Relaxed crystal structures

SrCaPt (F-43m), relaxed in PBE:
{"group": "F-43m", "cell": {"a": 7.205}, "sites": [["Sr", "4a", 0, 0, 0], ["Ca", "4b", 0.5, 0.5, 0.5], ["Pt", "4c", 0.25, 0.25, 0.25]]}

NaYPt (F-43m), relaxed in PBE:
{"group": "F-43m", "cell": {"a": 6.74}, "sites": [["Y", "4a", 0, 0, 0], ["Na", "4b", 0.5, 0.5, 0.5], ["Pt", "4c", 0.25, 0.25, 0.25]]}
